Relaxed structures: Cmcm NiB(110) on R-3m LaCuO2(01-12)

2 cells of NiB(110) on 1 of LaCuO2(01-12), with [1-10] along [2-1-10]; the film is strained by +2.3% and −2.5% in the plane and +0.5% along its normal. The learned potential PET-MAD placed the film on the substrate, for up to three pairs of terminations. DFT then relaxed up to 6 Å on each side of the interface, with the rest of the substrate held and the rest of the film rigid, and the same atoms of each slab alone.

The slab of R-3m LaCuO2(01-12) alone (6 Cu, 6 La and 12 O atoms), relaxed in r2SCAN+rVV10:
24
Lattice="3.8319 0 0 0 6.0539 0 0 0 30.24" pbc="T T F"
O 0.004 4.649 7.006
La 1.919 5.849 7.49
Cu 0.006 2.964 7.581
O 0.005 1.242 8.085
O 1.921 5.856 9.84
La 0 1.182 10.483
Cu 1.92 4.185 10.509
O 1.917 2.508 11.154
O 0 1.064 12.917
La 1.916 2.416 13.575
Cu 0 5.443 13.575
O 0 3.768 14.232
O 1.916 2.276 16.006
Cu 1.916 0.602 16.664
La 0 3.629 16.664
O 1.916 4.981 17.321
O 0 3.515 19.098
Cu 0 1.852 19.754
La 1.915 4.847 19.763
O 3.831 0.181 20.407
O 1.915 4.767 22.185
Cu 1.915 3.053 22.697
La 3.831 0.173 22.755
O 1.915 1.371 23.278

The strained slab of Cmcm NiB(110) alone (16 B and 16 Ni atoms), relaxed in r2SCAN+rVV10:
32
Lattice="3.8319 0 0 0 6.0539 0 0 0 23.04" pbc="T T F"
Ni 1.762 1.285 6.797
Ni 1.762 4.312 6.797
B 3.666 1.285 7.292
B 3.666 4.312 7.292
B 0.686 2.798 7.355
B 0.686 5.825 7.355
Ni 2.745 2.798 8.415
Ni 2.745 5.825 8.415
Ni 0.807 1.285 9.272
Ni 0.807 4.312 9.272
B 2.701 1.284 9.984
B 2.701 4.311 9.984
B 3.627 2.798 10.328
B 3.627 5.825 10.328
Ni 1.694 2.797 11.139
Ni 1.694 5.824 11.139
Ni 3.633 1.288 11.915
Ni 3.633 4.315 11.915
B 1.696 1.277 12.69
B 1.696 4.304 12.69
B 2.623 2.794 13.039
B 2.623 5.821 13.039
Ni 0.698 2.796 13.775
Ni 0.698 5.822 13.775
Ni 2.592 1.283 14.59
Ni 2.592 4.31 14.59
B 0.74 1.284 15.548
B 0.74 4.311 15.548
B 1.653 2.798 15.723
B 1.653 5.825 15.723
Ni 3.556 2.796 16.253
Ni 3.556 5.824 16.253
